Relaxed structures: P-1 CaGe2O5(100) on R3m Sb2TeSe2(0001)

2 cells of CaGe2O5(100) on 5 of Sb2TeSe2(0001), with [001] along [10-10]; the film is strained by +4.9% and −4.6% in the plane and +0.5% along its normal. The learned potential PET-MAD placed the film on the substrate, for up to three pairs of terminations. DFT then relaxed up to 6 Å on each side of the interface, with the rest of the substrate held and the rest of the film rigid, and the same atoms of each slab alone.

The interface (16 Ca, 32 Ge, 80 O, 30 Sb, 30 Se and 15 Te atoms), relaxed in r2SCAN+rVV10:
203
Lattice="0 7.1247 0 -10.2837 -3.5624 0 0 0 64" pbc="T T F"
Se -10.279 -1.188 7.35
Se -6.165 -1.188 7.35
Se -8.222 2.375 7.35
Se -4.108 2.375 7.35
Se -2.052 5.937 7.35
Sb -8.225 0 8.846
Sb -4.111 -0.001 8.846
Sb -10.281 3.562 8.846
Sb -6.168 3.562 8.846
Sb -2.054 3.562 8.846
Se -8.221 -2.373 10.677
Se -10.278 1.19 10.677
Se -6.165 1.19 10.677
Se -2.051 1.19 10.677
Se -4.108 4.752 10.677
Sb -6.17 -1.187 12.525
Sb -8.227 2.375 12.525
Sb -4.114 2.375 12.525
Sb 0 2.375 12.525
Sb -2.057 5.937 12.525
Te -8.227 0 14.295
Te -4.114 0 14.295
Te 0 0 14.295
Te -6.17 3.562 14.295
Te -2.057 3.562 14.295
Se -8.227 -2.375 17.283
Se -6.17 1.188 17.283
Se -2.057 1.187 17.283
Se -4.114 4.75 17.283
Se 0 4.75 17.283
Sb -6.17 -1.187 18.79
Sb -8.227 2.375 18.79
Sb -4.114 2.375 18.79
Sb 0 2.375 18.79
Sb -2.057 5.937 18.79
Se -8.227 0 20.596
Se -4.114 0 20.596
Se 0 0 20.596
Se -6.17 3.562 20.596
Se -2.057 3.562 20.596
Sb -8.227 -2.375 22.444
Sb -6.17 1.188 22.444
Sb -2.057 1.187 22.444
Sb -4.114 4.75 22.444
Sb 0 4.75 22.444
Te -6.17 -1.187 24.213
Te -8.227 2.375 24.213
Te -4.114 2.375 24.213
Te 0 2.375 24.213
Te -2.057 5.937 24.213
Se -8.227 0 27.202
Se -4.114 0 27.202
Se 0 0 27.202
Se -6.17 3.562 27.202
Se -2.057 3.562 27.202
Sb -8.227 -2.375 28.709
Sb -6.17 1.188 28.709
Sb -2.057 1.187 28.709
Sb -4.114 4.75 28.709
Sb 0 4.75 28.709
Se -4.141 2.4 30.482
Se -2.033 5.935 30.525
Se -10.275 -1.188 30.552
Se -6.205 -1.182 30.553
Se -8.196 2.336 30.579
Sb -6.196 3.527 32.329
Sb -8.208 0.025 32.389
Sb -4.123 0.047 32.367
Sb -0.069 -0.024 32.382
Sb -2.055 3.607 32.379
Te -8.227 -2.422 34.145
Te -2.051 1.196 34.118
Te -4.134 4.833 34.092
Te -6.122 1.189 34.154
Te -0.069 4.734 34.174
O -8.331 1.216 36.3
O -3.319 2.935 36.314
Ca -2.844 4.976 37.249
Ca -7.968 3.264 37.252
Ge -8.046 -0.006 37.467
Ge -2.93 1.741 37.477
O -8.898 -1.581 37.555
O -6.395 -0.548 37.599
O -3.741 0.146 37.559
O -1.255 1.273 37.593
O -9.752 3.243 38.567
O -4.611 4.999 38.577
Ge -10.234 -1.963 38.791
Ge -5.087 -0.215 38.792
O -8.447 0.992 38.917
O -3.3 2.753 38.931
O -5.648 1.654 39.002
O -0.51 3.457 39.013
Ge -10.144 1.601 39.211
Ge -5.002 3.356 39.213
O -6.859 3.746 39.382
O -1.715 5.543 39.377
O -9.031 -1.737 40.26
O -3.892 0.037 40.261
O -6.292 -0.656 40.385
O -1.153 1.137 40.388
Ge -7.329 -2.063 40.473
Ge -2.187 -0.272 40.473
Ca -7.243 1.577 40.684
Ca -2.103 3.375 40.689
O -9.767 2.008 40.959
O -4.631 3.782 40.958
O -7.387 4.251 42.069
O -2.243 6.033 42.067
Ca -9.799 -2.598 42.297
Ca -4.657 -0.816 42.297
Ge -9.87 1.085 42.44
Ge -4.728 2.866 42.44
O -5.732 1.43 42.512
O -0.59 3.211 42.512
O -8.215 0.61 42.665
O -3.074 2.391 42.665
O -10.269 2.328 43.616
O -5.127 4.11 43.616
O -6.41 -0.839 43.717
O -1.269 0.942 43.717
Ge -6.921 0.936 43.986
Ge -1.779 2.717 43.986
Ge -6.92 4.498 43.986
Ge -1.778 6.279 43.986
O -7.433 2.711 44.255
O -2.291 4.492 44.255
O -8.713 -2.238 44.356
O -3.571 -0.457 44.356
O -5.627 1.264 45.308
O -0.485 3.045 45.308
Ge -9.114 -0.994 45.532
O -8.11 0.442 45.46
Ge -3.972 0.787 45.532
O -2.968 2.223 45.46
Ca -9.186 2.691 45.675
Ca -4.044 4.472 45.675
O -6.472 4.797 45.87
O -1.33 6.578 45.87
O -9.233 -1.889 47.059
O -4.091 -0.107 47.059
Ca -6.52 0.221 47.255
Ca -1.378 2.002 47.255
Ge -6.592 3.903 47.398
Ge -1.45 5.684 47.398
O -7.595 2.467 47.47
O -2.453 4.248 47.47
O -10.079 1.647 47.623
O -4.937 3.428 47.623
O -6.99 -1.978 48.574
O -1.849 -0.197 48.574
O -8.274 0.198 48.675
O -3.132 1.979 48.675
Ge -8.784 -1.59 48.944
Ge -3.642 0.191 48.944
Ge -8.784 1.973 48.944
Ge -3.642 3.755 48.944
O -9.296 3.748 49.214
O -4.154 5.53 49.214
O -5.434 0.58 49.314
O -0.293 2.362 49.314
O -7.49 2.301 50.266
O -2.348 4.082 50.266
O -9.973 1.479 50.418
O -4.831 3.26 50.418
Ge -5.835 1.824 50.49
Ge -0.693 3.606 50.49
Ca -5.907 -1.615 50.633
Ca -0.765 0.166 50.633
O -8.335 -1.291 50.829
O -3.193 0.49 50.829
O -5.959 0.921 51.977
O -0.817 2.702 51.977
Ca -8.468 1.396 52.25
Ca -3.326 3.177 52.25
Ge -8.38 -2.109 52.435
Ge -3.239 -0.328 52.435
O -9.415 3.609 52.546
O -4.273 5.39 52.546
O -6.679 4.69 52.67
O -1.537 6.471 52.67
O -8.851 -0.784 53.511
O -3.709 0.997 53.511
Ge -5.569 1.361 53.709
Ge -0.427 3.142 53.709
O -10.073 1.277 53.929
O -4.931 3.058 53.929
O -7.275 1.929 54.047
O -2.133 3.711 54.047
Ge -5.489 4.934 54.161
Ge -0.347 6.715 54.161
O -5.924 -0.28 54.373
O -0.782 1.501 54.373
O -9.326 3.434 55.369
O -6.862 4.576 55.377
O -4.184 5.215 55.369
O -1.72 6.357 55.377
Ge -7.647 2.964 55.51
Ge -2.505 4.745 55.51
Ca -7.761 -0.172 55.592
Ca -2.619 1.609 55.592
O -7.299 1.752 56.662
O -2.157 3.533 56.662

The strained slab of P-1 CaGe2O5(100) alone (16 Ca, 32 Ge and 80 O atoms), relaxed in r2SCAN+rVV10:
128
Lattice="0 7.1247 0 -10.2837 -3.5624 0 0 0 33.6" pbc="T T F"
O -8.387 1.191 6.607
O -3.245 2.973 6.607
Ca -7.971 3.143 7.646
Ca -2.829 4.924 7.646
Ge -8.064 -0.022 7.76
Ge -2.922 1.76 7.76
O -8.88 -1.621 7.875
O -6.403 -0.533 7.926
O -3.738 0.16 7.875
O -1.262 1.248 7.926
O -9.771 3.225 8.91
O -4.629 5.006 8.91
Ge -10.23 -1.983 9.104
Ge -5.088 -0.202 9.104
O -8.446 0.995 9.228
O -3.304 2.777 9.228
O -5.652 1.661 9.328
O -0.509 3.442 9.329
Ge -10.146 1.579 9.551
Ge -5.005 3.361 9.551
O -6.862 3.736 9.736
O -1.72 5.517 9.736
O -9.04 -1.745 10.586
O -3.898 0.036 10.586
O -6.298 -0.657 10.722
O -1.156 1.124 10.722
Ge -7.336 -2.06 10.809
Ge -2.194 -0.279 10.81
Ca -7.245 1.554 11.014
Ca -2.103 3.335 11.014
O -9.761 1.993 11.293
O -4.62 3.775 11.293
O -7.393 4.258 12.41
O -2.251 6.04 12.41
Ca -9.803 -2.599 12.634
Ca -4.661 -0.818 12.634
Ge -9.874 1.083 12.778
O -5.736 1.429 12.849
Ge -4.732 2.865 12.778
O -0.594 3.21 12.849
O -8.219 0.608 13.002
O -3.077 2.39 13.002
O -10.273 2.327 13.954
O -5.131 4.108 13.954
O -6.414 -0.841 14.055
O -1.272 0.94 14.055
Ge -6.924 0.935 14.323
Ge -1.782 2.716 14.323
Ge -6.924 4.496 14.323
Ge -1.782 6.277 14.323
O -7.436 2.71 14.593
O -2.295 4.491 14.593
O -8.717 -2.239 14.693
O -3.575 -0.458 14.693
O -5.63 1.262 15.646
O -0.489 3.044 15.646
O -8.114 0.44 15.797
O -2.972 2.222 15.797
Ge -9.117 -0.995 15.869
Ge -3.975 0.786 15.869
Ca -9.19 2.69 16.013
Ca -4.048 4.471 16.013
O -6.476 4.795 16.208
O -1.334 6.577 16.208
O -9.237 -1.89 17.396
O -4.095 -0.109 17.396
Ca -6.524 0.219 17.592
Ca -1.382 2 17.592
Ge -6.595 3.902 17.736
Ge -1.454 5.683 17.736
O -7.599 2.466 17.807
O -2.457 4.247 17.807
O -10.082 1.646 17.96
O -4.941 3.427 17.96
O -6.994 -1.98 18.912
O -1.852 -0.198 18.912
O -8.277 0.196 19.013
O -3.136 1.978 19.013
Ge -8.787 -1.591 19.281
Ge -3.645 0.19 19.281
Ge -8.788 1.972 19.282
Ge -3.646 3.753 19.282
O -9.3 3.747 19.551
O -4.158 5.528 19.551
O -5.438 0.579 19.652
O -0.296 2.36 19.652
O -7.494 2.299 20.604
O -2.352 4.081 20.604
O -9.977 1.478 20.756
Ge -5.839 1.823 20.827
O -4.835 3.259 20.756
Ge -0.697 3.604 20.827
Ca -5.911 -1.617 20.971
Ca -0.769 0.164 20.971
O -8.339 -1.292 21.166
O -3.197 0.489 21.166
O -5.963 0.919 22.315
O -0.821 2.7 22.315
Ca -8.472 1.394 22.588
Ca -3.33 3.176 22.588
Ge -8.384 -2.11 22.773
Ge -3.242 -0.329 22.773
O -9.419 3.608 22.883
O -4.277 5.389 22.883
O -6.683 4.688 23.008
O -1.541 6.47 23.008
O -8.855 -0.785 23.848
O -3.713 0.996 23.848
Ge -5.573 1.359 24.046
Ge -0.431 3.141 24.046
O -10.076 1.276 24.267
O -4.935 3.057 24.267
O -7.278 1.928 24.384
O -2.136 3.709 24.384
Ge -5.493 4.932 24.499
Ge -0.351 6.713 24.499
O -5.928 -0.282 24.711
O -0.786 1.499 24.711
O -9.33 3.432 25.707
O -6.866 4.574 25.714
O -4.188 5.213 25.707
O -1.724 6.355 25.714
Ge -7.65 2.962 25.847
Ge -2.508 4.744 25.847
Ca -7.765 -0.174 25.929
Ca -2.623 1.607 25.929
O -7.303 1.75 27
O -2.161 3.531 27

The interface (16 Ca, 32 Ge, 80 O, 30 Sb, 30 Se and 15 Te atoms), relaxed in r2SCAN+rVV10:
203
Lattice="0 7.1247 0 -10.2837 -3.5624 0 0 0 64" pbc="T T F"
Se -10.279 -1.188 7.566
Se -6.165 -1.188 7.566
Se -8.222 2.375 7.566
Se -4.108 2.375 7.566
Se -2.052 5.937 7.566
Sb -8.225 0 9.061
Sb -4.111 -0.001 9.061
Sb -10.281 3.562 9.061
Sb -6.168 3.562 9.061
Sb -2.054 3.562 9.061
Se -8.221 -2.373 10.892
Se -10.278 1.19 10.892
Se -6.165 1.19 10.892
Se -2.051 1.19 10.892
Se -4.108 4.752 10.892
Sb -6.17 -1.187 12.741
Sb -8.227 2.375 12.741
Sb -4.114 2.375 12.741
Sb 0 2.375 12.741
Sb -2.057 5.937 12.741
Te -8.227 0 14.51
Te -4.114 0 14.51
Te 0 0 14.51
Te -6.17 3.562 14.51
Te -2.057 3.562 14.51
Se -8.227 -2.375 17.498
Se -6.17 1.188 17.498
Se -2.057 1.187 17.498
Se -4.114 4.75 17.498
Se 0 4.75 17.498
Sb -6.17 -1.187 19.005
Sb -8.227 2.375 19.005
Sb -4.114 2.375 19.005
Sb 0 2.375 19.005
Sb -2.057 5.937 19.005
Se -8.227 0 20.812
Se -4.114 0 20.812
Se 0 0 20.812
Se -6.17 3.562 20.812
Se -2.057 3.562 20.812
Sb -8.227 -2.375 22.66
Sb -6.17 1.188 22.66
Sb -2.057 1.187 22.66
Sb -4.114 4.75 22.66
Sb 0 4.75 22.66
Te -6.17 -1.187 24.429
Te -8.227 2.375 24.429
Te -4.114 2.375 24.429
Te 0 2.375 24.429
Te -2.057 5.937 24.429
Se -8.227 0 27.417
Se -4.114 0 27.417
Se 0 0 27.417
Se -6.17 3.562 27.417
Se -2.057 3.562 27.417
Sb -8.227 -2.375 28.924
Sb -6.17 1.188 28.924
Sb -2.057 1.187 28.924
Sb -4.114 4.75 28.924
Sb 0 4.75 28.924
Se -2.083 5.959 30.711
Se -10.261 -1.197 30.759
Se -6.166 -1.194 30.784
Se -8.23 2.349 30.78
Se -4.106 2.387 30.78
Sb -4.086 -0.011 32.54
Sb -1.98 3.497 32.535
Sb -6.189 3.527 32.59
Sb -10.222 3.578 32.647
Sb -8.205 0.017 32.67
Te -4.064 4.704 34.253
Te -8.198 -2.38 34.44
Te -10.274 1.185 34.416
Te -6.135 1.174 34.41
Te -2.05 1.217 34.362
O -7.036 -1.718 36.984
O -2.064 -0.205 36.959
Ca -10.04 -3.463 37.124
Ca -4.78 -1.527 37.253
O -10.135 -1.491 38.036
O -4.927 0.458 38.075
Ca -7.245 0.479 38.245
O -8.191 2.803 38.177
Ca -2.175 2.138 38.272
Ge -7.209 4.263 38.323
O -3.056 4.485 38.384
Ge -2.08 5.958 38.427
O -5.563 3.708 38.508
O -0.415 5.47 38.525
O -7.774 -1.777 39.59
O -2.609 0.016 39.618
O -8.956 0.484 39.685
Ge -9.586 -1.331 39.774
Ge -4.438 0.495 39.827
O -3.807 2.277 39.771
Ge -4.375 4 39.928
O -10.088 -3.178 40.047
O -4.947 -1.363 39.987
Ge -9.542 2.192 39.959
O -6.217 0.855 40.316
O -1.072 2.63 40.29
O -8.248 2.602 41.22
O -3.111 4.413 41.24
O -5.605 3.556 41.366
O -0.46 5.308 41.371
Ge -6.594 2.115 41.462
Ge -1.466 3.875 41.452
Ca -6.668 -1.308 41.572
Ca -1.513 0.486 41.601
O -9.132 -1.063 41.767
O -3.988 0.718 41.774
O -6.709 1.22 42.977
O -1.567 3.001 42.977
Ca -9.138 1.548 43.173
Ca -3.996 3.329 43.173
Ge -9.21 -1.894 43.317
Ge -4.068 -0.113 43.317
O -10.213 -3.33 43.388
O -5.071 -1.549 43.388
O -7.555 -2.369 43.541
O -2.413 -0.588 43.541
O -9.608 -0.651 44.493
O -4.467 1.131 44.493
O -5.75 3.306 44.594
O -0.608 5.088 44.594
Ge -6.26 -2.043 44.863
Ge -1.118 -0.261 44.863
Ge -6.26 1.519 44.862
Ge -1.118 3.3 44.862
O -6.772 -0.268 45.132
O -1.63 1.513 45.132
O -8.053 1.908 45.233
O -2.911 3.689 45.233
O -10.108 -3.496 46.185
O -4.966 -1.715 46.185
O -7.449 -2.537 46.337
O -2.307 -0.756 46.337
Ge -8.453 3.152 46.408
Ge -3.311 4.933 46.408
Ca -8.525 -0.288 46.552
Ca -3.383 1.493 46.552
O -5.811 1.818 46.747
O -0.669 3.599 46.747
O -8.572 2.257 47.935
O -3.43 4.038 47.935
Ca -5.859 4.366 48.131
Ca -0.718 6.148 48.131
O -6.934 -0.512 48.346
Ge -5.931 0.924 48.275
O -1.792 1.269 48.346
Ge -0.789 2.705 48.275
O -9.418 -1.332 48.499
O -4.276 0.449 48.499
O -6.33 2.168 49.451
O -1.188 3.949 49.451
O -7.613 4.343 49.552
O -2.471 6.125 49.552
Ge -8.123 -1.006 49.821
Ge -2.981 0.776 49.821
Ge -8.123 2.556 49.82
Ge -2.981 4.337 49.82
O -8.635 0.769 50.09
O -3.493 2.551 50.09
O -9.916 2.945 50.191
O -4.774 4.726 50.191
O -6.829 -0.678 51.143
O -1.687 1.103 51.143
O -9.325 -1.465 51.322
Ge -5.175 -1.132 51.334
O -4.183 0.317 51.322
Ge -0.033 0.649 51.334
Ca -5.216 2.501 51.571
O -7.581 2.811 51.588
Ca -0.075 4.283 51.571
O -2.439 4.593 51.588
O -5.287 5.109 52.866
O -0.145 6.89 52.866
Ge -7.808 2.243 53.218
Ge -2.666 4.024 53.218
Ca -7.724 -1.353 53.267
Ca -2.583 0.428 53.267
O -8.924 0.943 53.643
O -6.259 1.547 53.584
O -3.782 2.724 53.643
O -1.117 3.328 53.584
O -8.084 3.663 54.141
O -2.942 5.444 54.141
Ge -9.907 -3.229 54.589
O -9.481 -1.504 54.619
Ge -4.766 -1.448 54.589
O -4.339 0.277 54.619
O -6.463 -0.872 55.057
O -1.322 0.909 55.057
Ge -6.014 0.868 55.278
Ge -0.873 2.649 55.278
Ge -9.114 1.104 55.565
Ge -3.973 2.885 55.565
O -10.017 2.596 55.706
O -4.876 4.377 55.706
O -7.519 1.305 56.107
O -2.377 3.086 56.107
O -10.23 0.095 56.407
O -5.088 1.876 56.407

The strained slab of P-1 CaGe2O5(100) alone (16 Ca, 32 Ge and 80 O atoms), relaxed in r2SCAN+rVV10:
128
Lattice="0 7.1247 0 -10.2837 -3.5624 0 0 0 33.6" pbc="T T F"
O -7.095 -1.851 7.079
O -1.951 -0.067 7.079
Ca -9.973 -3.385 7.31
Ca -4.832 -1.605 7.309
O -10.094 -1.422 8.178
O -4.953 0.358 8.178
Ca -7.27 0.375 8.399
Ca -2.128 2.158 8.399
O -8.188 2.752 8.402
O -3.046 4.534 8.399
Ge -7.204 4.223 8.482
Ge -2.062 6.005 8.481
O -5.546 3.697 8.63
O -0.405 5.479 8.63
O -7.752 -1.774 9.722
O -2.61 0.007 9.722
O -8.949 0.482 9.844
O -3.807 2.264 9.842
Ge -9.573 -1.318 9.926
Ge -4.431 0.463 9.925
O -10.079 -3.168 10.139
O -4.938 -1.387 10.139
Ge -9.514 2.202 10.056
Ge -4.372 3.983 10.056
O -6.205 0.842 10.428
O -1.063 2.623 10.428
O -8.237 2.61 11.344
O -3.095 4.391 11.344
O -5.589 3.536 11.485
O -0.447 5.317 11.485
Ge -6.587 2.1 11.577
Ge -1.445 3.882 11.577
Ca -6.647 -1.315 11.709
Ca -1.506 0.466 11.708
O -9.117 -1.07 11.889
O -3.975 0.711 11.888
O -6.696 1.218 13.098
O -1.554 2.999 13.098
Ca -9.125 1.546 13.294
Ca -3.983 3.327 13.294
Ge -9.197 -1.896 13.438
Ge -4.055 -0.115 13.438
O -10.2 -3.332 13.509
O -5.058 -1.551 13.509
O -7.542 -2.371 13.662
O -2.4 -0.59 13.662
O -9.595 -0.653 14.614
O -4.454 1.129 14.614
O -5.737 3.304 14.714
O -0.595 5.086 14.714
Ge -6.247 -2.045 14.983
Ge -1.105 -0.263 14.983
Ge -6.247 1.517 14.983
Ge -1.105 3.298 14.983
O -6.759 -0.27 15.253
O -1.617 1.512 15.253
O -8.04 1.906 15.353
O -2.898 3.687 15.353
O -10.095 3.626 16.306
O -4.953 5.408 16.306
O -7.436 -2.539 16.457
O -2.294 -0.758 16.457
Ge -8.44 3.15 16.529
Ge -3.298 4.931 16.529
Ca -8.512 -0.29 16.673
Ca -3.37 1.491 16.673
O -5.798 1.816 16.868
O -0.656 3.597 16.868
O -8.559 2.255 18.056
O -3.417 4.036 18.056
Ca -5.846 4.364 18.252
Ca -0.705 6.146 18.252
Ge -5.918 0.922 18.396
Ge -0.776 2.703 18.396
O -6.921 -0.514 18.467
O -1.78 1.267 18.467
O -9.405 -1.334 18.62
O -4.263 0.447 18.62
O -6.317 2.166 19.572
O -1.175 3.947 19.572
O -7.6 4.341 19.672
O -2.458 6.123 19.672
Ge -8.11 -1.008 19.942
Ge -2.968 0.774 19.942
Ge -8.11 2.554 19.941
Ge -2.968 4.335 19.941
O -8.622 0.767 20.211
O -3.48 2.549 20.211
O -9.903 2.943 20.311
O -4.761 4.724 20.311
O -6.816 -0.68 21.264
O -1.674 1.101 21.264
O -9.312 -1.467 21.442
O -4.17 0.315 21.442
Ge -5.162 -1.134 21.455
Ge -0.02 0.647 21.455
Ca -5.204 2.499 21.692
O -7.568 2.809 21.709
Ca -0.062 4.281 21.692
O -2.426 4.591 21.709
O -5.274 5.107 22.987
O -0.132 6.888 22.987
Ge -7.795 2.241 23.339
Ge -2.653 4.022 23.339
Ca -7.711 -1.355 23.388
Ca -2.57 0.426 23.388
O -6.246 1.545 23.705
O -1.104 3.326 23.705
O -8.911 0.941 23.764
O -3.769 2.722 23.764
O -8.071 3.661 24.262
O -2.929 5.442 24.262
Ge -9.894 -3.231 24.71
O -9.468 -1.506 24.74
Ge -4.753 -1.45 24.71
O -4.326 0.275 24.74
O -6.451 -0.874 25.178
O -1.309 0.907 25.178
Ge -6.002 0.866 25.399
Ge -0.86 2.647 25.399
Ge -9.101 1.102 25.686
Ge -3.96 2.883 25.686
O -10.005 2.594 25.827
O -4.863 4.375 25.827
O -7.506 1.303 26.228
O -2.364 3.084 26.228
O -10.217 0.093 26.528
O -5.075 1.874 26.528

The interface (16 Ca, 32 Ge, 80 O, 30 Sb, 30 Se and 15 Te atoms), relaxed in r2SCAN+rVV10:
203
Lattice="0 7.1247 0 -10.2837 -3.5624 0 0 0 64" pbc="T T F"
Se -10.279 -1.188 7.72
Se -6.165 -1.188 7.72
Se -8.222 2.375 7.72
Se -4.108 2.375 7.72
Se -2.052 5.937 7.72
Sb -8.225 0 9.215
Sb -4.111 -0.001 9.215
Sb -10.281 3.562 9.215
Sb -6.168 3.562 9.215
Sb -2.054 3.562 9.215
Se -8.221 -2.373 11.046
Se -10.278 1.19 11.046
Se -6.165 1.19 11.046
Se -2.051 1.19 11.046
Se -4.108 4.752 11.046
Sb -6.17 -1.187 12.894
Sb -8.227 2.375 12.894
Sb -4.114 2.375 12.894
Sb 0 2.375 12.894
Sb -2.057 5.937 12.894
Te -8.227 0 14.664
Te -4.114 0 14.664
Te 0 0 14.664
Te -6.17 3.562 14.664
Te -2.057 3.562 14.664
Se -8.227 -2.375 17.652
Se -6.17 1.188 17.652
Se -2.057 1.187 17.652
Se -4.114 4.75 17.652
Se 0 4.75 17.652
Sb -6.17 -1.187 19.159
Sb -8.227 2.375 19.159
Sb -4.114 2.375 19.159
Sb 0 2.375 19.159
Sb -2.057 5.937 19.159
Se -8.227 0 20.965
Se -4.114 0 20.965
Se 0 0 20.965
Se -6.17 3.562 20.965
Se -2.057 3.562 20.965
Sb -8.227 -2.375 22.813
Sb -6.17 1.188 22.813
Sb -2.057 1.187 22.813
Sb -4.114 4.75 22.813
Sb 0 4.75 22.813
Te -6.17 -1.187 24.583
Te -8.227 2.375 24.583
Te -4.114 2.375 24.583
Te 0 2.375 24.583
Te -2.057 5.937 24.583
Se -8.227 0 27.571
Se -4.114 0 27.571
Se 0 0 27.571
Se -6.17 3.562 27.571
Se -2.057 3.562 27.571
Sb -8.227 -2.375 29.078
Sb -6.17 1.188 29.078
Sb -2.057 1.187 29.078
Sb -4.114 4.75 29.078
Sb 0 4.75 29.078
Se -4.086 2.36 30.85
Se -10.268 -1.188 30.905
Se -8.24 2.381 30.902
Se -2.119 5.97 30.877
Se -6.137 -1.215 31.054
Sb -10.22 3.57 32.739
Sb -6.167 3.686 32.678
Sb -2.078 3.661 32.749
Sb -4.192 -0.059 32.809
Sb -8.361 -0.019 32.899
Te -8.2 -2.457 34.507
Te -2.023 1.328 34.478
Te -6.262 1.145 34.612
Te -4.114 4.741 34.568
Te -0.07 4.801 34.627
O -9.602 -2.121 36.838
O -4.401 -0.396 36.872
O -6.973 -1.675 36.996
Ge -6.096 -0.192 37.025
Ge -1.01 1.426 37.095
O -1.731 -0.125 37.173
O -8.063 3.17 37.922
O -1.474 2.803 38.014
O -2.946 4.862 37.955
O -6.587 1.066 38.099
Ge -8.322 -2.136 38.234
Ge -3.18 -0.461 38.285
O -8.791 -0.251 38.537
O -3.644 1.471 38.538
Ge -8.328 1.536 38.618
Ge -3.21 3.237 38.62
O -10.128 1.761 38.951
O -5.012 3.491 38.957
O -9.7 -2.529 39.675
O -7.174 -1.944 39.698
O -4.529 -0.793 39.709
O -2.05 -0.197 39.764
Ge -5.473 4.863 39.914
Ge -0.333 6.676 39.925
Ca -0.251 3.245 40.015
Ca -5.376 1.426 40.052
O -7.803 1.878 40.368
O -2.67 3.606 40.36
O -5.517 4.181 41.549
O -0.349 5.962 41.55
Ca -7.963 4.365 41.702
Ca -2.813 6.12 41.729
O -8.973 -0.451 41.904
Ge -7.968 0.978 41.894
O -3.826 1.318 41.923
Ge -2.82 2.745 41.906
O -6.31 0.524 42.076
O -1.158 2.311 42.073
O -8.386 2.245 43.031
O -3.245 4.026 43.031
O -9.67 -2.704 43.132
O -4.528 -0.923 43.132
Ge -10.18 -0.928 43.401
Ge -5.038 0.853 43.401
Ge -10.179 2.633 43.401
Ge -5.038 4.414 43.401
O -5.55 2.628 43.67
O -0.408 4.409 43.67
O -6.831 -2.321 43.771
O -1.689 -0.54 43.771
O -8.886 -0.601 44.723
O -3.744 1.18 44.723
Ge -7.231 -1.077 44.947
O -6.227 0.358 44.875
Ge -2.089 0.704 44.947
O -1.085 2.139 44.875
Ca -7.303 2.608 45.09
Ca -2.161 4.389 45.09
O -9.731 2.932 45.285
O -4.589 4.713 45.285
O -7.35 -1.972 46.474
O -2.208 -0.191 46.474
Ca -9.779 -1.644 46.67
Ca -4.637 0.137 46.67
Ge -9.851 2.038 46.813
Ge -4.709 3.819 46.813
O -5.712 2.383 46.885
O -0.57 4.165 46.885
O -8.196 1.563 47.038
O -3.054 3.345 47.038
O -10.25 3.282 47.989
O -5.108 5.063 47.989
O -6.391 0.114 48.09
O -1.249 1.895 48.09
Ge -6.901 -1.674 48.359
Ge -1.759 0.108 48.359
Ge -6.901 1.89 48.359
Ge -1.759 3.671 48.359
O -7.413 3.665 48.628
O -2.271 5.446 48.628
O -8.694 -1.284 48.729
O -3.552 0.497 48.729
O -5.607 2.217 49.681
O -0.465 3.998 49.681
O -8.09 1.395 49.833
O -2.948 3.177 49.833
Ge -9.094 -0.04 49.905
Ge -3.952 1.741 49.905
Ca -9.166 3.645 50.048
Ca -4.024 5.426 50.048
O -6.452 -1.375 50.243
O -1.31 0.407 50.243
O -9.175 -0.871 51.452
O -4.033 0.911 51.452
Ca -6.497 1.174 51.637
Ca -1.355 2.955 51.637
Ge -6.563 -2.254 51.766
Ge -1.421 -0.473 51.766
O -7.564 3.44 51.858
O -2.422 5.221 51.858
O -10.055 2.575 51.992
O -4.913 4.357 51.992
O -6.938 -0.994 52.916
O -1.796 0.787 52.916
O -8.214 1.231 53.184
O -3.072 3.012 53.184
Ge -8.783 2.979 53.294
Ge -3.641 4.76 53.294
Ge -8.712 -0.617 53.416
Ge -3.57 1.164 53.416
O -9.337 -2.422 53.508
O -4.195 -0.641 53.508
O -5.393 1.614 53.627
O -0.252 3.396 53.627
O -7.602 3.26 54.721
O -2.46 5.041 54.721
O -10.093 2.437 54.931
Ge -5.939 2.747 54.866
O -4.951 4.218 54.931
Ge -0.797 4.529 54.866
Ca -5.87 -0.517 54.963
Ca -0.729 1.264 54.963
O -8.188 -0.509 55.166
O -3.046 1.272 55.166
Ca -8.309 1.438 56.067
Ca -3.167 3.219 56.067
O -6.032 1.705 56.273
O -0.89 3.486 56.273
